Relaxed structures: amorphous SiO2/HfO2 with an oxide layer of 75% C and 25% Sc

Each slab has the added oxide between SiO2 below and HfO2 above. Learned potentials melted, quenched and relaxed it. DFT then relaxed only its middle, for up to 12 steps.

A slab (C6Hf24O111Sc2Si24), relaxed in r2SCAN:
167
Lattice="10.5 0 0 0 10.5 0 0 0 30" pbc="T T F"
O 9.739 0.756 5.195
O 1.187 9.284 5.325
O 9.006 8.667 5.523
O 8.738 3.546 5.622
O 8.251 6.157 5.606
Si 10.173 9.781 5.781
O 3.973 8.956 5.924
O 6.047 0.08 6.04
O 2.245 6.961 5.982
Si 9.345 2.083 6.106
O 5.645 2.652 6.131
O 3.972 4.904 6.131
O 6.487 8.022 6.193
Si 2.411 8.58 6.196
Si 8.047 7.609 6.32
Si 8.325 4.835 6.543
O 3.032 2.526 6.649
Si 5.438 9.182 6.599
Si 6.451 1.424 6.843
O 0.265 2.458 6.772
Si 4.377 3.445 6.763
Si 2.793 5.747 6.91
O 8.058 1.578 6.966
Si 1.647 2.975 7.404
O 1.712 4.614 7.382
O 6.914 4.845 7.39
O 10.213 9.863 7.402
O 9.506 5.06 7.656
O 2.159 9.079 7.732
O 8.411 7.379 7.929
O 3.34 6.514 8.223
O 5.422 9.258 8.242
O 4.755 3.789 8.323
O 0.404 7.352 8.325
Si 0.667 8.96 8.346
O 5.941 1.275 8.376
Si 9.608 6.411 8.554
O 1.731 2.239 8.833
Si 6.05 4.673 8.771
Si 5.89 10.428 9.274
O 5.421 5.97 9.575
O 7.118 3.933 9.732
Si 3.862 6.496 9.738
O 0.386 9.521 9.793
O 7.361 10.165 9.958
O 9.683 5.917 10.107
Si 1.609 2.429 10.419
O 4.866 0.186 10.501
O 3.598 7.938 10.489
O 0.395 3.505 10.566
O 2.945 5.479 10.619
O 3.117 2.759 10.923
O 1.101 1.107 11.21
Si 10.103 4.766 11.204
O 7.815 1.902 11.33
Si 7.315 3.445 11.259
Si 0.445 10.137 11.26
Si 7.844 0.281 11.396
O 5.762 3.568 11.842
O 8.641 4.282 11.83
O 9.365 10.256 11.78
Si 2.975 8.382 11.959
O 1.516 9.143 12.013
Si 5.002 0.144 12.129
Si 4.204 3.064 12.113
O 0.794 5.324 12.224
Si 2.447 5.475 12.181
O 6.614 10.388 12.444
O 4.086 9.385 12.632
O 4.457 1.558 12.748
O 2.814 6.965 12.771
O 3.365 4.282 12.88
O 5.923 6.475 12.874
C 5.582 6.902 13.886
O 0.856 2.492 14.644
O 5.233 7.449 14.86
O 6.311 4.712 15.144
O 8.015 8.506 15.18
C 0.021 2.591 15.435
C 7.675 9.581 15.4
O 7.368 0.208 15.529
O 4.422 0.846 15.878
O 3.282 5.815 15.861
O 9.643 2.703 16.204
C 6.246 4.487 16.329
C 3.403 0.958 16.425
O 6.654 3.357 16.921
C 2.956 5.171 16.885
O 2.381 1.085 16.968
O 2.373 4.045 16.98
Hf 4.452 7.398 17.047
O 2.952 8.625 17.112
O 5.757 5.328 17.259
O 5.862 8.723 17.33
Sc 7.958 1.406 17.377
O 9.29 0.057 17.677
O 3.291 5.716 18.059
O 6.782 0.65 18.729
O 0.741 7.986 18.916
O 8.101 2.751 18.977
Hf 6.336 4.058 18.975
O 0.724 5.288 19.04
O 7.981 5.321 19.026
Hf 2.553 9.064 19.01
O 0.699 2.799 19.086
O 4.358 3.112 19.075
O 4.345 7.834 19.086
Hf 2.408 3.987 19.179
O 7.879 8.455 19.244
Hf 9.722 9.348 19.209
Hf 5.99 9.3 19.285
O 4.011 10.48 19.42
Hf 9.589 4.228 19.55
O 1.179 10.441 19.547
O 5.778 5.49 20.25
Hf 4.489 1.6 20.509
Hf 0.784 6.71 20.549
Sc 7.863 6.828 20.546
O 9.376 0.33 20.563
Hf 7.67 1.406 20.59
Hf 0.635 1.514 20.593
O 2.666 5.389 20.666
Hf 4.292 6.641 20.698
O 2.562 2.472 20.912
O 6.182 2.878 20.902
O 2.532 8.058 20.948
O 6.061 0.266 21.003
O 9.602 5.573 20.99
O 6.006 8.013 21.034
O 9.703 8.092 21.021
O 9.529 2.831 21.096
O 0.806 1.664 22.69
O 4.331 1.665 22.692
O 7.819 1.662 22.696
O 0.821 6.915 22.688
O 4.341 6.917 22.685
O 7.831 6.914 22.691
O 0.824 4.19 22.888
O 4.329 4.191 22.889
O 7.825 4.193 22.894
O 0.822 9.442 22.881
O 4.327 9.444 22.879
O 7.825 9.444 22.888
Hf 2.574 3.084 23.173
Hf 6.077 3.078 23.181
Hf 9.571 3.078 23.179
Hf 2.575 8.333 23.165
Hf 6.077 8.329 23.169
Hf 9.573 8.329 23.172
Hf 0.818 0.416 24.273
Hf 4.323 0.414 24.274
Hf 7.821 0.415 24.281
Hf 0.827 5.667 24.274
Hf 4.332 5.67 24.273
Hf 7.83 5.669 24.28
O 2.566 1.714 24.64
O 2.582 6.967 24.637
O 6.082 6.966 24.649
O 6.071 1.712 24.658
O 9.565 1.712 24.657
O 2.578 4.528 24.697
O 6.076 4.524 24.705
O 9.58 4.522 24.703
O 9.578 6.965 24.651
O 2.572 9.774 24.691
O 6.069 9.769 24.697
O 9.574 9.769 24.699

A slab (C6Hf24O111Sc2Si24), relaxed in r2SCAN:
167
Lattice="10.5 0 0 0 10.5 0 0 0 30" pbc="T T F"
O 8.508 2.124 5.418
O 8 7.351 5.429
O 0.157 7.94 5.386
O 2.84 7.321 5.468
O 0.565 1.267 5.572
O 5.411 6.386 5.633
O 2.162 9.77 5.582
O 5.884 2.443 5.657
O 3.276 1.653 5.789
O 7.429 4.682 5.786
O 9.048 9.944 5.784
Si 1.643 8.293 5.965
Si 9.2 8.319 6.035
Si 9.534 1 6.051
Si 7.337 3.072 6.091
Si 6.974 6.236 6.104
Si 1.981 0.748 6.198
Si 3.934 6.487 6.327
Si 4.66 1.943 6.607
O 3.195 5.057 6.552
O 4.979 0.571 7.423
O 9.196 7.953 7.638
O 1.437 8.235 7.562
O 9.583 1.3 7.654
O 7.467 2.858 7.699
O 4.41 3.12 7.697
O 7.012 6.582 7.706
O 1.915 0.639 7.843
Si 3.121 4.091 7.84
O 4.149 7.168 7.769
O 1.792 3.168 7.972
O 7.395 0.229 8.27
Si 8.22 1.629 8.458
Si 5.835 0.018 8.676
Si 8.152 7.243 8.666
Si 1.863 1.843 8.935
O 5.345 9.028 9.038
Si 1.413 8.292 9.137
O 3.129 4.954 9.19
Si 4.304 7.815 9.228
O 8.691 6.045 9.621
O 7.665 8.383 9.71
O 2.919 8.525 9.692
O 0.883 6.889 9.757
O 0.439 9.422 9.789
O 3.204 1.897 9.871
O 8.485 2.133 9.944
O 5.772 0.939 9.997
O 0.671 1.782 10.02
O 4.631 6.639 10.347
Si 3.636 5.347 10.668
Si 8.626 5.789 11.235
O 4.19 3.952 11.325
Si 7.662 8.609 11.321
Si 3.572 2.421 11.386
Si 0.992 6.609 11.36
Si 0.113 9.402 11.374
Si 8.373 2.693 11.458
O 8.05 4.292 11.494
Si 6.033 0.771 11.591
O 2.385 5.842 11.593
Si 0.727 1.778 11.652
O 9.053 9.37 11.686
O 10.161 5.817 11.807
O 6.49 9.673 11.79
O 7.768 7.055 11.883
O 0.937 8.136 12.044
O 0.8 0.182 12.106
O 4.585 1.358 12.12
O 7.201 1.779 12.112
O 2.107 2.476 12.128
O 9.838 2.436 12.155
Sc 1.83 9.366 13.911
O 5.835 6.68 14.211
O 2.699 7.472 14.175
O 2.04 0.884 14.476
O 5.316 3.567 14.474
O 8.46 4.352 14.46
C 4.233 3.957 14.655
O 3.148 4.342 14.807
C 6.826 6.875 14.778
O 0.378 9.077 14.943
C 9.455 4.05 14.981
O 3.712 9.181 15.08
O 6.337 0.278 15.191
C 3.405 7.857 15.152
O 7.827 7.065 15.335
O 10.465 3.754 15.466
O 8.524 0.062 15.592
C 7.455 0.733 15.647
C 2.075 1.226 15.698
O 3.768 7.159 16.132
O 7.475 1.91 16.187
O 3.19 1.539 16.263
O 0.976 1.212 16.407
Sc 10.209 9.834 16.6
Hf 4.976 10.01 16.682
O 6.209 8.694 17.235
O 1.128 8.792 17.669
O 5.281 1.091 17.877
O 8.998 8.637 17.891
O 3.52 9.384 17.856
O 1.987 3.541 17.97
O 5.395 3.615 18.022
O 8.957 6.058 17.976
O 9.05 3.14 18.099
Hf 7.041 2.27 18.189
Hf 3.705 2.365 18.244
O 1.899 6.312 18.15
O 5.474 6.391 18.192
Hf 0.409 2.239 18.321
Hf 3.681 7.314 18.303
Hf 7.295 7.335 18.332
Hf 0.092 7.215 18.465
O 10.348 0.368 18.686
O 2.293 1.144 19.026
O 7.626 0.705 19.123
Hf 1.957 9.709 19.348
Hf 8.919 4.63 19.579
Hf 1.973 4.794 19.641
Hf 5.476 4.842 19.647
Hf 8.824 9.814 19.639
O 3.693 5.821 19.824
O 7.272 5.81 19.811
O 0.144 5.756 19.903
O 0.275 3.222 20.043
O 3.705 3.302 20.029
O 7.158 3.323 19.981
O 3.32 8.377 20.019
O 7.378 8.427 19.973
O 0.18 8.549 20.042
O 1.927 4.449 21.708
O 8.925 4.45 21.703
O 5.424 4.456 21.705
O 1.928 9.697 21.707
O 5.425 9.705 21.703
O 8.922 9.701 21.704
O 1.925 1.92 21.899
O 5.424 1.928 21.898
O 8.926 1.923 21.899
O 1.924 7.17 21.901
O 5.425 7.178 21.904
O 8.925 7.173 21.894
Hf 0.176 3.037 22.189
Hf 3.674 3.041 22.189
Hf 7.175 3.041 22.186
Hf 0.175 8.286 22.186
Hf 3.673 8.289 22.191
Hf 7.176 8.291 22.187
Hf 1.924 0.451 23.291
Hf 5.424 0.454 23.288
Hf 8.923 0.452 23.289
Hf 1.924 5.7 23.293
Hf 5.424 5.704 23.292
Hf 8.924 5.703 23.286
O 0.174 1.598 23.718
O 3.674 1.6 23.715
O 7.173 1.602 23.713
O 0.174 4.407 23.66
O 3.676 4.408 23.664
O 7.175 4.409 23.66
O 0.172 6.849 23.715
O 3.672 6.85 23.719
O 7.178 6.851 23.714
O 0.173 9.657 23.658
O 3.676 9.658 23.664
O 7.175 9.659 23.662

A slab (C6Hf24O111Sc2Si24), relaxed in r2SCAN:
167
Lattice="10.5 0 0 0 10.5 0 0 0 30" pbc="T T F"
O 2.934 7.616 5.073
O 2.021 5.082 5.227
O 2.283 10.496 5.441
O 10.009 3.853 5.592
O 4.697 5.555 5.631
O 1.854 2.555 5.847
O 7.084 4.106 5.848
Si 3.159 6.142 5.757
Si 1.091 3.98 6.025
Si 2.674 8.983 5.955
O 6.705 0.15 6.206
Si 2.622 1.268 6.425
O 4.266 1.364 6.413
Si 8.585 3.684 6.438
O 9.384 10.019 6.402
Si 6.032 5.204 6.521
O 4.204 9.258 6.532
Si 5.177 0.056 6.812
O 8.49 2.088 6.782
O 6.965 6.523 6.775
O 1.292 8.655 6.787
Si 8.154 0.487 6.933
O 9.471 7.399 7.005
Si 10.236 8.835 7.198
O 2.877 6.383 7.344
O 1.141 4.42 7.591
O 8.774 4.814 7.619
Si 8.352 6.4 7.637
O 2.164 1.002 7.985
O 5.543 4.683 7.995
Si 2.068 5.465 8.408
O 5.476 10.496 8.375
O 8.065 0.122 8.511
O 10.206 9.215 8.778
O 3.228 4.729 9.241
O 8.039 6.728 9.169
Si 4.822 4.849 9.415
O 1.154 6.291 9.446
Si 2.391 1.347 9.533
Si 9.03 9.969 9.639
Si 5.135 0.293 9.912
O 3.954 1.404 9.884
O 1.694 2.752 9.942
O 5.147 6.239 10.195
O 5.237 3.66 10.427
O 1.723 0.217 10.464
O 9.654 0.573 10.645
O 8.261 8.877 10.569
Si 8.316 7.258 10.658
O 4.587 9.465 10.667
O 6.359 0.883 10.814
Si 0.749 6.242 11.02
O 9.727 6.721 11.2
Si 0.526 0.531 11.519
Si 1.607 3.264 11.488
O 0.871 4.705 11.558
Si 5.638 6.398 11.745
O 7.237 6.664 11.702
O 1.639 7.308 11.845
Si 4.704 3.618 11.965
O 3.091 3.482 12.106
O 0.805 2.01 12.209
Si 4.51 9.163 12.275
Si 6.262 1.066 12.445
O 4.966 7.636 12.492
O 0.515 9.758 12.517
O 5.242 5.044 12.573
O 5.35 2.387 12.752
Si 1.587 8.558 12.897
O 3.021 9.296 12.86
O 5.471 10.248 12.998
O 7.631 1.281 13.231
O 9.312 5.135 13.85
O 1.14 8.004 14.336
C 9.118 6.155 14.364
O 3.101 5.58 14.698
O 8.906 7.155 14.917
O 9.134 9.944 14.932
Hf 8.121 1.029 15.153
O 7.152 3.304 15.269
C 6.73 4.384 15.35
O 6.324 5.461 15.43
O 4.518 8.26 15.452
Hf 0.143 9.061 15.71
C 3.44 5.536 15.791
O 1.303 0.028 16.129
O 6.654 0.444 16.202
O 1.219 3.704 16.283
O 9.255 1.874 16.634
C 0.287 4.322 16.578
C 4.393 8.555 16.604
O 9.871 4.989 16.863
O 3.778 5.458 16.911
O 3.208 8.742 17.24
O 10.073 8.465 17.495
O 5.37 8.652 17.524
Sc 2.329 0.153 17.717
O 5.429 3.455 17.996
Sc 6.336 10.455 17.995
O 4.376 0.76 18.135
C 6.654 3.285 18.325
O 7.508 4.23 18.3
Hf 9.347 1.507 18.488
O 7.052 2.092 18.716
O 8.322 10.252 18.764
O 0.619 0.67 18.914
O 2.674 3.313 19.07
O 2.633 6.697 19.068
O 10.15 3.313 19.222
Hf 3.918 5.076 19.242
Hf 3.966 8.368 19.262
Hf 9.308 8.381 19.29
O 10.421 6.488 19.351
O 7.955 6.858 19.428
O 5.19 6.583 19.485
Hf 4.216 2.028 19.628
Hf 9.081 5.027 19.571
O 2.659 9.867 19.605
O 5.713 9.168 20.139
O 5.113 3.741 20.365
O 0.424 8.604 20.553
Hf 1.22 3.272 20.686
Hf 1.443 6.731 20.727
Hf 6.562 7.306 20.837
Hf 1.138 10.459 20.884
O 2.593 1.658 21.003
O 2.779 5.007 20.965
O 5.094 1.188 21.186
O 8.05 4.443 21.177
O 3.363 7.979 21.188
O 8.039 8.929 21.189
O 10.455 1.626 21.317
O 0.116 4.954 21.261
Hf 6.396 10.263 21.942
Hf 6.333 3.639 21.999
O 5.509 5.634 22.06
O 7.361 1.837 22.17
O 7.883 6.735 22.406
O 5.844 8.256 22.62
O 2.316 10.065 22.618
O 1.952 3.42 22.744
O 10.327 10.039 22.742
O 2.17 6.68 22.758
Hf 3.528 1.428 22.88
Hf 9.134 1.285 23.032
O 4.576 3.246 23.033
Hf 9.167 5.108 22.998
O 10.213 6.898 22.996
Hf 3.47 5.041 23.058
Hf 3.759 8.465 23.067
O 9.822 3.204 23.237
O 4.755 10.389 23.305
Hf 8.829 8.408 23.403
O 7.827 10.201 23.401
O 7.258 4.621 23.777
Hf 6.384 6.485 23.857
O 4.389 6.631 24.118
Hf 1.135 10.138 24.331
Hf 0.959 3.253 24.438
O 2.347 1.47 24.543
Hf 1.073 6.791 24.457
O 10.343 1.288 24.725
O 2.428 8.516 24.697
O 2.34 4.895 24.766
O 10.363 5.079 24.778
O 7.66 7.611 24.808
O 10.401 8.548 24.882

A slab (C6Hf24O111Sc2Si24), relaxed in r2SCAN:
167
Lattice="10.5 0 0 0 10.5 0 0 0 30" pbc="T T F"
O 0.076 7.246 5.149
O 2.615 6.814 5.325
O 3.907 4.44 5.73
O 7.717 6.801 5.679
O 5.443 2.107 5.816
O 1.752 9.341 5.791
O 6.523 4.466 5.867
Si 1.427 7.761 5.901
O 3.986 0.092 5.976
O 5.176 6.732 5.968
Si 9.23 7.217 6.079
Si 3.738 6.014 6.158
O 6.92 10.473 6.162
Si 5.208 3.607 6.293
O 9.103 8.836 6.264
Si 6.545 5.991 6.435
Si 5.449 0.635 6.495
Si 2.524 10.424 6.723
O 1.488 1.186 6.949
Si 8.323 10.082 6.932
O 9.348 0.839 7.134
O 9.539 5.99 7.123
O 10.342 3.313 7.163
O 1.266 7.563 7.518
Si 0.108 1.765 7.644
O 3.376 6.123 7.743
O 5.057 3.62 7.909
Si 10.142 4.735 7.943
O 5.37 0.556 8.115
O 6.45 5.825 8.085
O 2.964 9.984 8.242
O 7.96 9.428 8.359
Si 2.001 6.512 8.514
O 1.083 5.178 8.554
Si 5.653 4.68 8.973
Si 4.172 0.146 9.121
O 0.28 1.784 9.226
O 9.252 4.83 9.37
Si 8.712 9.075 9.738
O 3.612 1.472 9.833
O 8.901 7.461 9.828
O 6.555 3.726 9.95
O 4.401 5.087 9.974
O 2.209 7.175 9.968
O 10.144 9.855 10.009
O 4.759 9.618 10.215
Si 0.122 0.841 10.526
Si 8.908 5.97 10.504
O 7.655 9.652 10.794
Si 3.041 1.556 11.343
O 7.51 5.6 11.266
O 1.522 0.942 11.35
O 9.46 1.489 11.409
Si 6.787 4.161 11.504
Si 3.924 4.593 11.472
Si 2.411 7.263 11.584
O 3.146 3.152 11.669
O 9.873 6.083 11.817
Si 4.572 9.534 11.83
O 2.933 5.763 12.044
O 3.547 8.312 12.065
O 3.94 0.507 12.252
O 7.59 3.039 12.338
O 5.353 4.417 12.255
O 1.059 7.847 12.287
Si 7.555 9.481 12.382
O 5.96 9.155 12.618
Si 8.574 1.796 12.713
O 8.767 8.413 12.736
Si 10.073 7.362 12.826
O 7.776 0.421 13.099
O 9.514 2.128 13.967
O 10.248 7.103 14.401
O 3.997 2.743 14.699
C 4.889 3.436 14.984
O 1.055 4.149 14.957
O 5.772 4.132 15.262
O 1.964 9.527 15.324
C 1.244 5.101 15.579
Sc 9.923 1.702 15.735
Sc 0.448 8.261 15.849
O 9.633 9.912 15.758
C 2.272 0.044 16
O 1.436 1.077 16.117
O 1.466 6.044 16.235
O 9.086 3.361 16.582
C 8.63 10.123 16.578
O 3.339 0.188 16.672
O 8.242 0.827 16.657
O 8.148 9.175 17.281
O 3.752 7.159 17.529
O 3.887 3.277 17.627
C 4.663 7.868 17.601
C 8.456 3.446 17.652
O 5.582 8.571 17.653
O 7.349 4.065 17.777
O 0.592 8.452 17.774
Hf 2.565 1.839 17.881
O 1.009 3.018 17.913
O 8.935 2.959 18.802
O 1.866 0.262 19.214
O 6.156 0.416 19.269
Hf 4.085 4.208 19.325
Hf 7.515 9.499 19.291
O 9.318 0.162 19.377
O 2.204 5.19 19.417
O 5.718 5.496 19.416
Hf 0.483 4.006 19.542
O 9.353 5.265 19.532
Hf 0.355 9.246 19.49
O 2.908 2.591 19.894
Hf 7.355 4.155 19.88
O 9.076 8.196 19.904
O 5.571 3.067 20.125
O 6.568 8.17 20.355
O 3.829 7.66 20.723
O 0.417 2.492 20.839
O 0.82 7.716 20.762
Hf 2.198 1.121 21.01
Hf 5.911 1.275 20.972
Hf 9.276 1.282 21.037
Hf 2.346 6.442 21.032
Hf 9.458 6.598 20.996
Hf 5.547 6.722 21.021
O 7.76 2.605 21.144
O 7.553 5.541 21.429
O 7.586 0.018 21.461
O 4.058 0.422 21.466
O 3.987 5.139 21.489
O 0.533 5.237 21.496
O 0.493 10.465 21.505
O 5.788 1.211 23.149
O 2.278 6.464 23.134
O 5.788 6.458 23.131
O 9.295 6.463 23.133
O 2.282 1.216 23.151
O 9.292 1.216 23.152
O 2.29 3.935 23.345
O 5.79 3.929 23.335
O 9.29 3.934 23.345
O 2.288 9.188 23.335
O 5.79 9.184 23.328
O 9.293 9.188 23.335
Hf 4.04 5.045 23.619
Hf 7.54 5.045 23.619
Hf 0.539 5.051 23.623
Hf 0.54 10.307 23.632
Hf 4.04 10.301 23.627
Hf 7.541 10.301 23.628
Hf 2.29 2.465 24.738
Hf 5.79 2.462 24.735
Hf 9.29 2.464 24.739
Hf 2.288 7.713 24.72
Hf 5.79 7.71 24.714
Hf 9.292 7.711 24.719
O 0.539 1.169 25.114
O 4.04 1.166 25.105
O 7.54 1.164 25.107
O 0.538 6.419 25.098
O 4.038 6.417 25.085
O 7.541 6.414 25.087
O 4.042 8.857 25.146
O 7.539 8.854 25.144
O 0.54 3.613 25.158
O 4.043 3.611 25.157
O 7.536 3.609 25.156
O 0.54 8.861 25.151

A slab (C6Hf24O111Sc2Si24), relaxed in r2SCAN:
167
Lattice="10.5 0 0 0 10.5 0 0 0 30" pbc="T T F"
O 3.533 9.895 5.236
O 1.272 0.677 5.324
O 3.287 2.171 5.291
O 3.229 7.18 5.585
O 9.991 2.781 5.678
Si 2.821 0.724 5.838
O 2.45 4.68 5.802
O 9.232 0.253 6.027
O 5.011 3.895 5.979
Si 0.002 1.269 6.085
O 7.404 2.807 6.135
Si 3.462 3.5 6.198
Si 3.416 8.642 6.266
Si 2.376 6.126 6.496
Si 8.826 3.444 6.606
O 8.62 5.064 6.705
O 0.836 6.633 6.658
Si 6.089 3.212 6.982
O 1.993 8.897 7.062
O 4.726 8.61 7.199
O 7.237 9.408 7.153
Si 8.752 9.887 7.327
O 3.221 0.674 7.445
O 6.768 6.92 7.399
O 9.786 8.64 7.5
O 0.48 1.343 7.645
Si 0.744 7.982 7.588
O 5.498 1.942 7.805
O 3.233 3.182 7.798
Si 7.53 5.58 7.821
Si 6.188 8.374 7.817
O 6.457 4.384 8.034
O 3.021 6.167 8.011
O 9.069 2.975 8.148
Si 3.953 1.817 8.347
O 8.807 0.345 8.646
Si 9.789 1.639 8.705
O 1.174 7.464 9.123
O 8.184 5.782 9.311
Si 2.756 6.994 9.373
O 6.12 8.524 9.404
O 3.495 8.415 9.627
O 3.636 1.662 9.899
O 10.046 1.998 10.284
O 3.546 6.016 10.433
Si 4.873 8.728 10.419
O 8.809 8.502 10.666
C 9.818 9.067 10.7
O 0.323 9.651 10.716
O 6.007 1.955 10.783
Si 7.872 5.407 10.853
O 4.874 10.182 10.983
Si 4.595 1.22 11.129
O 7.953 3.706 11.063
O 6.278 5.604 11.19
Si 9.337 2.622 11.592
Si 4.763 6.2 11.551
O 5.068 7.774 11.684
O 9.146 5.846 11.752
Si 6.857 2.679 11.921
O 8.166 1.77 12.332
O 10.19 3.595 12.481
O 4.078 1.51 12.6
O 1.298 5.49 12.794
Si 10.179 5.193 12.919
O 4.067 5.712 12.885
O 5.848 3.336 12.954
O 0.165 0.919 13.057
C 1.02 0.187 13.363
O 8.121 8.774 13.484
C 7.275 9.568 13.504
O 6.427 10.361 13.527
O 3.104 3.536 13.63
Si 2.713 5.101 13.556
O 1.872 9.954 13.624
Si 4.481 2.659 13.716
O 9.525 5.588 14.299
O 2.533 5.742 15.021
O 4.994 2.216 15.136
O 7.374 4.331 15.236
Si 8.846 4.894 15.683
O 6.084 8.168 15.826
O 9.907 3.696 15.951
O 4.371 4.855 15.989
O 0.271 0.364 16.084
C 3.311 5.484 16.11
C 6.968 8.702 16.332
Hf 6.274 3.217 16.421
C 1.439 0.387 16.676
O 7.878 9.308 16.746
O 7.882 2.217 16.939
O 8.539 5.926 16.873
O 2.105 9.839 16.93
O 1.797 1.573 17.044
Hf 10.034 2.106 17.131
O 2.779 5.974 17.131
O 6.044 3.677 18.313
O 0.512 3.015 18.588
O 9.312 0.773 18.708
O 6.81 7.833 18.747
O 4.027 0.715 18.786
O 4.114 7.712 18.761
O 6.732 0.538 18.896
Hf 8.035 6.082 18.869
O 9.298 7.728 18.861
Hf 2.969 9.484 18.887
O 8.736 4.166 18.97
Sc 7.666 2.377 19.13
O 3.401 4.157 19.066
Hf 2.771 6.121 19.173
Hf 7.946 9.475 19.232
Sc 2.493 2.239 19.271
O 1.67 7.981 19.473
O 1.566 0.243 19.55
O 1.012 5.655 20.031
O 6.361 5.757 20.102
Hf 5.098 4.063 20.239
Hf 10.31 4.017 20.302
Hf 5.424 7.654 20.314
Hf 5.305 0.676 20.371
Hf 10.453 0.883 20.445
Hf 10.487 7.508 20.4
O 6.336 2.478 20.601
O 6.58 9.365 20.737
O 3.881 2.326 20.833
O 9.04 2.374 20.84
O 1.151 2.502 20.847
O 3.935 6.016 20.817
O 9.117 5.958 20.788
O 3.964 9.415 20.753
O 9.42 9.455 20.776
O 5.057 0.664 22.478
O 10.308 0.655 22.492
O 5.058 4.162 22.478
O 10.31 4.156 22.494
O 5.059 7.663 22.474
O 10.31 7.658 22.495
O 2.53 0.658 22.673
O 7.782 0.668 22.684
O 2.532 4.162 22.676
O 7.784 4.164 22.683
O 2.529 7.661 22.672
O 7.786 7.666 22.683
Hf 3.649 2.411 22.959
Hf 8.9 2.414 22.979
Hf 3.648 5.913 22.959
Hf 8.901 5.914 22.979
Hf 3.648 9.411 22.956
Hf 8.9 9.417 22.977
Hf 1.068 0.657 24.072
Hf 6.309 0.666 24.066
Hf 1.069 4.158 24.073
Hf 6.31 4.165 24.066
Hf 1.068 7.659 24.073
Hf 6.31 7.666 24.063
O 5.019 2.418 24.434
O 10.277 2.408 24.447
O 5.017 5.918 24.433
O 5.017 9.416 24.43
O 2.219 2.408 24.491
O 7.46 2.418 24.501
O 2.216 5.912 24.491
O 7.457 5.916 24.496
O 10.273 5.907 24.452
O 2.217 9.406 24.491
O 7.457 9.417 24.497
O 10.273 9.415 24.451
